Relaxed point defects in Sr3SiO5 (P4/ncc)

Each is one defect in a periodic cell, named by the atoms that it adds and removes. Nearby atoms may have rearranged, and its site needn't be the most stable one. Unless it was free, the lattice is the bulk crystal's, which may come from another functional.

One interstitial H atom (HO40Si8Sr24, charge +1), loosely relaxed in r2SCAN:
73
Lattice="6.9543 6.9543 0 -6.9543 6.9543 0 0 0 10.789" pbc="T T T"
Si -1.694 1.729 0.007
Si -5.223 5.328 0.037
Si -1.784 8.678 0.013
Sr 1.724 8.712 0.115
O -0.603 1.06 1.032
O 1.046 4.112 1.009
O 2.454 6.296 0.978
O -4.635 6.494 1.046
O -0.7 7.966 1.021
O -2.917 9.323 1.004
O 4.16 9.405 0.98
O 1.03 11.185 1.037
H -5.121 8.203 2.264
O -1.736 5.212 2.369
O -1.757 12.14 2.368
Sr -0.506 3.095 2.686
Sr 3.098 3.957 2.675
Sr 0.477 6.5 2.698
Sr -2.911 7.305 2.703
Sr 3.91 7.405 2.685
Sr -0.432 9.967 2.692
Sr 3.034 10.865 2.686
Sr 0.311 13.343 2.721
O 1.739 8.693 2.955
O 1.718 1.752 3.066
O -2.463 2.803 4.378
O 0.666 4.489 4.395
O -4.116 5.892 4.391
O 2.817 5.94 4.373
O -0.989 7.588 4.413
O 5.876 7.559 4.413
O -2.438 9.74 4.376
O 0.654 11.428 4.412
Sr -1.737 5.186 5.343
Sr -1.768 12.133 5.343
Si 1.752 5.216 5.383
Si -1.724 8.675 5.395
Si 5.195 8.68 5.392
Si 1.746 12.154 5.397
Sr 1.737 8.7 5.477
Sr -5.199 8.677 5.606
O -0.654 2.448 6.356
O 2.493 4.137 6.363
O -5.918 6.298 6.377
O 1.041 6.287 6.397
O -2.809 7.959 6.384
O 4.107 8.007 6.416
O -0.66 9.41 6.4
O 2.451 11.078 6.412
O -1.731 5.198 7.813
O 5.21 5.217 7.811
Sr 0.431 3.939 8.034
Sr 6.493 7.383 8.046
Sr -3.899 6.488 8.078
Sr 3.029 6.531 8.115
Sr -0.432 7.393 8.093
Sr -3.004 10 8.075
Sr 3.904 9.993 8.134
Sr 0.434 10.879 8.113
O -5.204 8.703 8.245
O 1.731 8.716 8.437
O -0.957 2.793 9.786
O 2.812 4.46 9.791
O 0.659 5.906 9.785
O -2.447 7.602 9.764
O 4.553 7.591 9.806
O 0.661 12.926 9.767
O -4.08 4.613 9.896
O -1.054 9.796 9.852
Sr 1.698 1.809 10.643
Sr -1.689 5.204 10.657
Sr 5.217 5.219 10.654
Si 1.741 5.198 10.786

One interstitial H atom (HO40Si8Sr24, charge -1), loosely relaxed in r2SCAN:
73
Lattice="6.9543 6.9543 0 -6.9543 6.9543 0 0 0 10.789" pbc="T T T"
Si -1.711 1.747 0.012
Si 1.717 5.202 0.007
Si 1.702 12.17 0.018
Si -1.742 8.57 0.059
Sr -5.112 8.703 0.101
Sr 1.81 8.744 0.054
H -2.369 7.285 0.781
O -0.357 8.179 0.928
O -0.556 1.106 0.971
O 1.064 4.09 1.008
O -4.623 6.341 1.012
O 2.438 6.29 0.993
O 4.169 9.389 1.044
O -2.73 9.542 1.012
O 1.077 11.054 1.031
O 5.228 5.267 2.413
O -1.73 5.2 2.451
Sr -0.428 3.055 2.7
Sr 3.052 3.927 2.713
Sr 0.417 6.567 2.657
Sr 3.901 7.39 2.708
Sr -0.431 9.999 2.661
Sr 3.042 10.858 2.732
Sr 0.414 13.489 2.694
Sr -3.091 7.416 2.784
O 1.741 1.756 3.052
O 1.784 8.688 3.076
O -2.421 2.874 4.443
O 0.66 4.536 4.394
O -4.117 5.861 4.431
O 2.872 5.9 4.436
O -1.02 7.628 4.401
O 5.905 7.626 4.402
O -2.398 9.835 4.392
O 0.622 11.47 4.409
Sr -1.703 5.245 5.279
Sr -1.717 12.177 5.31
Si -1.74 1.754 5.414
Si 1.75 5.212 5.406
Si -1.746 8.715 5.386
Si 1.711 12.157 5.413
Sr 1.694 1.757 5.521
Sr 1.72 8.693 5.523
O -2.897 8.008 6.3
O -0.645 2.431 6.42
O 2.414 4.102 6.405
O -5.941 6.326 6.375
O 1.052 6.31 6.396
O 4.115 8.005 6.397
O -0.671 9.376 6.423
O 2.375 11.067 6.432
O -1.751 5.219 7.75
O 5.198 5.212 7.777
Sr -3.046 3.062 8.083
Sr 0.428 3.913 8.119
Sr -3.905 6.525 8.053
Sr 3.068 6.512 8.1
Sr -0.417 7.401 8.123
Sr 6.509 7.37 8.135
Sr -3.026 9.938 8.123
Sr 0.393 10.836 8.142
O 1.69 1.72 8.41
O 1.768 8.679 8.377
O -2.446 7.778 9.511
O -1.093 2.856 9.772
O -4.13 4.54 9.817
O 2.785 4.512 9.764
O 0.588 5.882 9.832
O 4.525 7.582 9.845
O -1.033 9.765 9.811
O 0.579 12.801 9.805
Sr -1.803 5.252 10.733
Sr -1.779 12.028 10.73

One interstitial H atom (HO40Si8Sr24, atomic moments summing to 0.7 μB), loosely relaxed in r2SCAN:
73
Lattice="6.9543 6.9543 0 -6.9543 6.9543 0 0 0 10.789" pbc="T T T"
Si -1.724 1.728 0.015
Si 1.76 5.22 0.007
Si 1.728 12.172 0.019
Sr 1.722 1.762 0.117
Sr 1.758 8.682 0.103
H -2.999 6.991 0.484
O -0.637 1.039 1.021
O 1.012 4.138 0.984
O 2.449 6.3 1.021
O -0.608 8.01 0.962
O -2.817 9.403 1.005
O 4.143 9.401 1.001
O 1.07 11.028 0.98
O -4.676 6.34 1.081
O -1.73 5.22 2.407
O -1.722 12.172 2.396
Sr -0.43 3.058 2.735
Sr -3.901 3.921 2.695
Sr 3.054 3.926 2.7
Sr 0.436 6.53 2.713
Sr 3.913 7.393 2.718
Sr -0.419 10.01 2.694
Sr -3.058 7.409 2.758
Sr 0.413 13.49 2.755
O 1.749 8.691 3.023
O 1.729 1.768 3.05
O -2.435 2.854 4.422
O 0.653 4.543 4.417
O -4.108 5.898 4.413
O 2.869 5.903 4.407
O -1.022 7.611 4.414
O 5.875 7.595 4.422
O -2.43 9.786 4.394
O 0.661 11.454 4.427
Sr -1.729 5.221 5.302
Sr -1.727 12.153 5.297
Si -1.746 1.753 5.417
Si -5.207 5.221 5.414
Si 1.759 5.234 5.403
Si -1.734 8.702 5.401
Sr 1.747 1.762 5.527
Sr 1.752 8.733 5.501
O -0.624 2.435 6.391
O 2.443 4.135 6.405
O -5.907 6.338 6.379
O 1.082 6.349 6.387
O -2.84 7.995 6.373
O 4.11 8.042 6.427
O -0.652 9.402 6.406
O 2.442 11.106 6.439
O -1.704 5.217 7.782
O 5.215 5.236 7.767
Sr -0.423 0.438 8.097
Sr -3.043 3.067 8.13
Sr 0.453 3.904 8.082
Sr -3.894 6.526 8.095
Sr 3.058 6.53 8.101
Sr -0.397 7.389 8.08
Sr -3.025 9.994 8.11
Sr 0.417 10.878 8.104
O -5.209 8.695 8.425
O 1.745 8.727 8.429
O -2.38 7.724 9.656
O -1.005 2.798 9.794
O 2.855 4.508 9.818
O 0.691 5.929 9.782
O 4.52 7.589 9.819
O -1.022 9.87 9.836
O 0.644 12.839 9.783
O -4.042 4.609 9.861
Sr -1.621 5.158 10.705
Sr 5.221 5.225 10.71
Si -1.716 8.729 10.786
